Relaxed structures from a DFT study of interstitial O near the interface of amorphous HfO2 on amorphous InGaZn4O7

They can include metastable forms and reference structures, such as a clean host or a free molecule. Learned potentials proposed many of the starting structures, and made any amorphous part.

A periodic cell (Ga22Hf80In22O315Zn88, charge +1, net moment 1 μB), relaxed in HSE06:
527
Lattice="11 11 0 -11 11 0 0 0 26.5684" pbc="T T T"
O -6.612 8.612 0.129
O 4.4 8.608 0.122
O -0.05 18.111 0.545
O 2.958 6.47 0.639
O -0.044 7.107 0.55
O 2.945 17.478 0.655
In 1.474 2.513 0.844
O -4.224 8.962 0.914
O 6.78 8.964 0.91
O -1.285 9.489 0.883
In 1.475 13.505 0.855
O -1.281 20.495 0.881
Zn 0.164 21.786 1.05
Zn -3.661 7.094 1.107
Zn 0.157 10.782 1.052
Zn -3.654 18.098 1.102
O -4.834 5.54 1.32
O -4.83 16.543 1.312
Zn -8.141 8.371 1.431
Zn 2.862 8.368 1.411
Zn -5.086 12.786 1.418
Zn 5.908 12.785 1.42
O 1.296 4.474 1.456
O -9.139 9.965 1.506
O 1.871 9.97 1.467
O -5.836 10.975 1.516
O 5.165 10.972 1.515
O 1.289 15.466 1.468
In -3.013 10.501 1.572
In 7.99 10.504 1.568
O -0.128 1.583 2.017
Zn 4.423 6.03 1.959
O -0.129 12.574 2.028
Zn 4.419 17.029 1.965
Zn -0.827 7.91 2.179
Zn -7.677 11.068 2.165
Zn 3.324 11.065 2.164
Zn -0.824 18.919 2.177
O -3.174 12.421 2.298
O 7.825 12.423 2.291
Zn -5.463 9.151 2.496
Zn 5.538 9.15 2.489
O -8.369 12.873 2.467
O 2.629 12.867 2.479
O -5.582 14.217 2.598
O 5.407 14.217 2.594
O -2.103 4.116 2.685
Zn -4.083 4.364 2.7
O -2.096 15.114 2.685
Zn -4.073 15.369 2.69
Ga -1.693 2.357 2.759
O -2.567 7.233 2.783
Ga -1.692 13.353 2.766
O -2.562 18.232 2.779
O -6.766 7.812 2.869
O 4.229 7.815 2.861
Zn 1.48 5.175 3.199
Zn 1.482 16.173 3.208
O 3.462 5.426 3.606
O 7.049 9.95 3.571
O -3.952 9.951 3.576
O 3.461 16.426 3.616
Zn 0.991 1.85 3.714
O 0.118 6.502 3.661
Zn 0.991 12.849 3.724
In -7.258 14.216 3.722
In 3.741 14.214 3.732
O 0.121 17.503 3.662
O -0.74 9.169 3.92
O -0.74 20.168 3.922
O -7.012 10.582 4.019
O 3.984 10.583 4.02
In -1.952 5.692 4.121
In -1.943 16.694 4.119
O 1.736 3.534 4.428
Zn -2.789 8.648 4.399
Zn 8.212 8.648 4.393
Zn -5.216 11.227 4.395
Zn 5.784 11.228 4.39
O 1.735 14.533 4.438
O -1.035 1.88 4.497
O -1.038 12.879 4.507
O -3.905 4.878 4.622
Ga 3.631 7.065 4.575
O 2.189 8.353 4.595
O -3.896 15.881 4.615
Ga 3.637 18.064 4.583
O 2.193 19.349 4.597
Zn -0.865 10.94 4.725
Zn 10.132 10.943 4.715
Ga 0.401 7.949 4.772
Ga 0.405 18.95 4.774
O -5.986 13.079 5.041
O 5.015 13.079 5.042
O -9.721 11.307 5.094
O 1.275 11.307 5.104
Ga -8.264 10.033 5.172
Ga 2.733 10.035 5.175
Zn -4.636 14.371 5.466
Zn 6.361 14.371 5.491
O -2.717 7.189 5.666
O -5.946 7.399 5.699
O 5.051 7.395 5.693
O -2.714 18.19 5.663
Zn 1.047 4.681 5.904
O -0.953 4.958 5.859
Zn 1.053 15.682 5.917
O -0.951 15.96 5.862
Zn -1.434 3.06 6.091
Zn -4.474 6.15 6.073
O -2.09 10.436 6.131
O 8.908 10.45 6.125
Zn -1.428 14.063 6.096
Zn -4.468 17.154 6.063
O 2.369 6.086 6.271
O 2.37 17.085 6.292
O -4.987 10.868 6.394
O 6.013 10.86 6.385
Ga 1.193 1.346 6.647
O 0.08 7.937 6.575
O 0.083 18.938 6.577
Zn 5.363 8.994 6.739
Ga 1.187 12.348 6.658
O -3.233 13.432 6.747
O 7.767 13.435 6.743
Zn -5.639 8.995 6.752
Zn -6.322 12.327 6.777
Zn 4.669 12.313 6.772
O 0.462 2.984 6.919
O -7.703 9.512 6.888
O 3.292 9.509 6.89
Ga -3.31 11.518 6.949
Ga 7.682 11.527 6.95
O 0.463 13.99 6.931
O -5.628 15.52 6.875
O 5.364 15.526 6.892
In -1.534 6.568 7.315
In -1.529 17.569 7.316
Zn -0.821 20.572 7.347
Zn -0.813 9.568 7.369
O -8.14 12.138 7.407
O 2.853 12.134 7.416
Zn 3.713 5.301 7.454
Zn 1.986 7.67 7.534
Zn 3.71 16.306 7.491
Zn 1.994 18.657 7.556
O 0.158 0.27 7.726
O 0.134 11.286 7.73
O -3.358 5.531 7.986
O -3.355 16.535 7.987
O -4.659 8.364 8.362
O 6.35 8.355 8.35
In -4.395 14.668 8.389
In 6.583 14.669 8.418
Ga -8.339 10.465 8.47
Ga 2.654 10.464 8.478
O -5.763 13.044 8.531
O 5.242 13.036 8.501
Zn 0.646 3.893 8.707
O -0.312 5.582 8.728
Zn 0.644 14.898 8.722
O -0.319 16.585 8.743
O -1.613 19.399 8.734
O 3.499 6.923 8.823
O -1.609 8.396 8.755
O -3.306 11.269 8.761
O 7.701 11.278 8.759
O 2.617 4.151 8.873
O 1.467 9.082 8.855
O 2.61 15.152 8.902
O 3.505 17.901 8.86
O 1.489 20.077 8.866
Zn -7.679 13.361 9.196
Zn 3.321 13.36 9.213
Ga 0.256 0.925 9.45
Zn 4.639 8.378 9.442
Zn -6.373 8.374 9.468
Ga 0.249 11.928 9.458
In -4.265 6.469 9.588
O -6.807 10.274 9.598
O 4.187 10.263 9.601
Zn -5.238 11.507 9.573
Zn 5.725 11.557 9.629
In -4.249 17.471 9.599
O -0.305 2.595 9.801
In -3.293 9.346 9.811
In 7.693 9.358 9.783
O -8.941 11.796 9.835
O 2.047 11.778 9.846
O -0.304 13.6 9.819
O -5.662 15.928 9.992
O 5.353 15.911 10.029
In -0.071 8.947 10.288
In -0.083 19.931 10.256
In 3.296 5.559 10.394
O -0.882 10.879 10.396
O 10.145 10.868 10.398
Zn -2.762 12.367 10.447
Zn 8.228 12.367 10.435
O -3.639 14.145 10.388
O 7.357 14.136 10.4
In 3.305 16.513 10.448
Ga -0.735 5.924 10.452
Ga -0.725 16.932 10.473
O -4.932 7.986 10.845
O 6.038 7.983 10.843
O -2.581 6.136 10.869
O -2.575 17.128 10.884
O 4.081 13.09 11.043
O 0.477 7.142 11.098
O -4.111 10.996 11.103
O 6.892 10.984 11.093
O -6.981 13.129 11.107
O 0.499 18.152 11.091
Zn -5.448 14.389 11.27
Zn 5.559 14.368 11.362
O -2.082 8.882 11.501
In -7.672 11.043 11.536
In 3.324 10.985 11.539
O -2.093 19.869 11.462
Zn -2.613 4.292 11.634
Zn -2.58 15.279 11.634
O -0.617 4.558 11.706
O -0.584 15.566 11.723
Zn -0.299 2.63 11.758
Zn -0.228 13.639 11.773
O 1.591 9.817 11.946
O 2.226 4.712 11.968
O -9.356 9.845 11.974
O 3.704 6.913 12.099
O 2.297 15.598 12.067
O 3.703 17.909 12.062
Zn 2.572 2.818 12.232
Zn 2.031 7.966 12.177
Zn -1.582 10.633 12.246
Zn 9.393 10.613 12.224
Zn 2.049 18.976 12.186
O -1.922 12.621 12.288
O 9.054 12.595 12.291
Zn 2.748 13.672 12.398
Zn -2.69 7.383 12.542
Ga -5.822 7.922 12.533
O -6.308 9.71 12.517
Ga 5.169 7.966 12.553
O 4.707 9.742 12.585
Zn -2.684 18.402 12.552
O 1.007 1.837 12.92
Zn 6.359 10.798 12.948
Zn -4.671 10.805 12.954
O 1.017 12.839 12.979
Zn 0.401 5.537 13.095
O -5.859 15.116 13.078
Zn 0.549 16.448 13.085
O 5.142 15.027 13.17
O -4.448 7.051 13.425
O 6.542 7.067 13.42
Zn 3.362 5.287 13.529
O 3.725 11.937 13.46
O -2.835 4.11 13.559
O -7.171 11.894 13.61
O -2.841 15.122 13.559
Zn 3.471 16.114 13.612
Zn -10.002 10.853 13.687
Zn 1.033 10.875 13.701
O 1.388 7.138 13.793
O 6.538 12.624 13.791
O -4.472 12.66 13.765
Ga -2.738 13.294 13.849
O 1.402 18.094 13.78
O -1.413 6.646 13.865
O -0.821 9.986 13.892
Ga 8.263 13.283 13.868
O -1.453 17.678 13.901
O -0.826 20.957 13.854
Zn -4.52 5.101 13.985
Zn -4.501 16.151 13.965
O 2.892 3.296 14.206
O -3.904 9.643 14.339
O 7.161 9.605 14.293
Zn -0.265 8.148 14.364
Zn -7.082 10.09 14.383
Hf -6.206 13.521 14.407
O 2.954 14.196 14.394
Zn -0.225 19.125 14.35
O -0.106 4.252 14.642
Zn 4.066 10.274 14.621
O -6.512 8.179 14.736
Hf 4.805 13.242 14.683
O -0.091 15.263 14.653
O 4.505 8.229 14.75
Hf 1.133 2.699 14.939
O -8.924 9.623 14.883
O 2.169 9.748 14.915
Hf 1.137 13.703 14.988
O -1.758 12.515 15.182
O 9.31 12.53 15.179
Hf -1.739 5.264 15.372
O 3.082 5.78 15.422
Hf 2.574 7.741 15.449
Hf -2.283 10.335 15.393
Hf 8.744 10.325 15.374
Hf -1.724 16.286 15.371
O 3.091 16.715 15.443
Hf 6.5 7.871 15.536
O -9.971 11.851 15.539
Hf 2.546 18.653 15.484
O -3.743 5.909 15.62
Hf -4.52 7.859 15.557
O 0.935 11.876 15.61
O -3.734 16.923 15.619
O -5.909 14.855 15.933
O 4.772 11.699 16.024
O 5.099 14.764 16.048
O -2.522 8.336 16.083
O -2.538 19.367 16.132
O -2.814 3.765 16.231
O 0.637 7.969 16.177
O -2.819 14.783 16.243
O 0.63 18.834 16.189
O -6.72 11.077 16.343
O -6.122 12.241 16.296
O -0.772 10.006 16.636
O -3.457 11.434 16.643
O 7.545 11.459 16.554
O -0.703 20.969 16.566
O 1.871 3.301 16.739
O 1.83 14.304 16.811
Hf -9.676 10.278 16.864
Hf 1.285 10.288 16.874
O -5.642 6.563 17.018
O 5.373 6.562 17.031
O 5.869 9.106 17.023
Hf 3.384 4.655 17.101
O -1.177 6.035 17.139
O -5.076 9.071 17.097
Hf 3.385 15.614 17.138
O -8.099 8.771 17.214
O 2.891 8.777 17.217
Hf -2.254 13.096 17.221
Hf 8.728 13.069 17.221
O -1.213 17.033 17.168
Hf -4.413 4.71 17.383
Hf -4.411 15.713 17.369
Hf -0.92 8.047 17.474
Hf -0.908 19.044 17.478
Hf 5.848 11.078 17.675
Hf -5.037 11.027 17.881
O -0.746 3.512 18.042
O -9.058 11.724 18.049
O -0.756 14.509 18.047
O 1.927 11.702 18.083
Hf -6.528 7.911 18.224
Hf 4.476 7.931 18.203
O -0.851 1.023 18.272
O 2.984 6.222 18.317
O -0.874 12.035 18.322
O -3.75 13.786 18.349
O 7.24 13.856 18.326
O 2.967 17.222 18.306
O -6.125 15.187 18.444
Hf 0.904 2.318 18.503
Hf 0.903 13.307 18.518
O 4.884 15.258 18.511
O 0.32 20.415 18.639
O -3.319 5.797 18.736
O 0.302 9.41 18.67
O -3.351 16.756 18.744
O -2.254 8.661 18.928
O -2.254 19.671 18.928
O 4.735 9.886 18.972
O 7.491 11.288 19.014
O -6.232 9.826 19.076
O 2.312 3.796 19.175
Hf -1.455 5.089 19.192
O -3.518 11.176 19.166
O 5.087 12.488 19.216
O 2.32 14.797 19.206
Hf -1.475 16.082 19.197
O 0.324 6.872 19.347
O -5.888 12.438 19.276
O 0.324 17.89 19.354
Hf -1.59 10.584 19.608
Hf 9.36 10.611 19.574
O 5.647 7.439 19.844
O -5.358 7.38 19.856
Hf 1.851 5.666 20.078
Hf -6.821 14.208 20.082
Hf 4.179 14.224 20.102
Hf 1.848 16.678 20.083
Hf -3.336 7.686 20.314
Hf 7.663 7.713 20.323
Hf 7.199 12.98 20.318
O -2.35 3.623 20.366
Hf 1.079 8.747 20.378
Hf -3.786 12.966 20.395
O -2.343 14.613 20.389
Hf 1.06 19.756 20.366
O 0.617 1.99 20.499
O 0.649 12.985 20.521
O 2.776 7.555 20.612
O -8.613 10.307 20.575
O 2.403 10.293 20.577
Hf -6.656 10.947 20.633
Hf 4.356 10.969 20.563
O 2.765 18.568 20.614
O -0.055 4.667 20.722
O -0.053 15.67 20.712
O 8.98 12.122 20.842
O -2.011 6.391 20.922
O -1.989 12.111 20.874
O -2.02 17.396 20.911
O -0.101 10.324 21.08
O -5.114 14.416 21.098
O 5.894 14.409 21.109
O -0.13 21.332 21.052
O 3.549 4.942 21.178
O -7.686 12.666 21.18
O 3.331 12.656 21.192
O 3.561 15.985 21.192
O -2.617 9.487 21.316
O 8.351 9.516 21.293
O 6.159 11.516 21.433
O -4.854 11.508 21.5
Hf -0.994 2.732 21.57
Hf -0.955 13.729 21.567
Hf -6.307 7.374 21.687
Hf 4.692 7.402 21.68
Hf -9.438 11.712 21.836
O 4.714 9.451 21.906
Hf 1.589 11.693 21.855
O -6.299 9.425 21.957
O -0.037 7.977 22.075
O -0.054 18.98 22.062
O -4.29 7.976 22.171
O 6.71 7.992 22.175
O 1.408 5.937 22.306
O 1.394 16.938 22.307
Hf -0.773 5.887 22.459
Hf -0.783 16.889 22.454
O 5.727 5.887 22.629
O -5.26 5.878 22.661
Hf 6.59 10.05 22.735
O -3.193 13.516 22.651
O 7.856 13.534 22.662
Hf -4.4 10.018 22.759
O -0.166 1.155 22.94
Hf -1.116 9.852 22.867
O -0.148 12.158 22.946
Hf -1.112 20.858 22.854
O 1.723 3.244 22.963
O -9.394 9.721 23.006
O 1.642 9.717 23.027
O 1.732 14.264 22.983
Hf -4.474 15.075 22.967
Hf 6.538 15.061 22.969
Hf 2.945 4.665 23.133
Hf 2.954 15.689 23.147
O -0.702 3.942 23.19
O -0.709 14.944 23.185
O -2.723 5.489 23.427
O 3.563 7.289 23.361
O -2.734 16.493 23.419
O 3.547 18.24 23.361
Hf 1.535 7.701 23.476
Hf 1.525 18.705 23.459
O -2.714 10.883 23.575
O 8.287 10.886 23.562
O -6.385 14.477 23.629
O 4.616 14.482 23.631
O -2.173 8.27 23.805
O -8.634 11.983 23.773
O 2.359 11.99 23.794
O -2.166 19.272 23.791
Hf -3.891 7.061 24.111
Hf -3.887 18.078 24.101
O 5.734 11.589 24.229
O -5.274 11.575 24.257
Hf 0.535 2.466 24.492
O -0.044 6.713 24.478
O -4.94 8.877 24.52
O 6.056 8.888 24.506
Hf 0.543 13.463 24.497
O -0.046 17.721 24.469
Hf -3.254 12.506 24.655
Hf 7.757 12.506 24.653
O -0.22 20.669 24.746
O 2.457 5.68 24.844
O -0.212 9.655 24.75
Zn -1.862 4.142 24.886
Hf -6.942 12.878 24.858
Hf 4.057 12.885 24.855
Zn -1.862 15.136 24.881
O 2.451 16.667 24.872
Hf -9.162 10.432 24.993
Hf 1.846 10.425 25.016
O -3.819 14.579 24.953
O 7.179 14.575 24.959
O -1.459 2.103 25.103
O -1.465 13.1 25.09
O 5.6 6.112 25.244
O -5.41 6.118 25.264
O 2.149 8.403 25.292
O 2.154 19.414 25.267
Hf -7.103 7.156 25.474
Hf 3.913 7.158 25.462
O 2.397 2.901 25.589
O 2.399 13.896 25.607
Hf -1.149 19.095 25.643
O -0.01 4.105 25.728
Hf -1.151 8.088 25.651
O -0.018 15.103 25.73
O -7.343 11.025 25.762
O 3.673 11.022 25.754
O -2.804 6.976 25.915
O -2.806 17.992 25.907
O 0.818 0.881 26.044
Hf -5.445 10.181 26.073
Hf 5.563 10.18 26.064
O 0.813 11.88 26.051
O -3.716 11.388 26.321
O 7.287 11.383 26.311
Zn -5.092 15.399 26.255
Zn 5.905 15.398 26.261
Hf 1.094 5.639 26.392
O -5.884 13.6 26.37
O 5.118 13.596 26.37
Hf 1.085 16.63 26.405
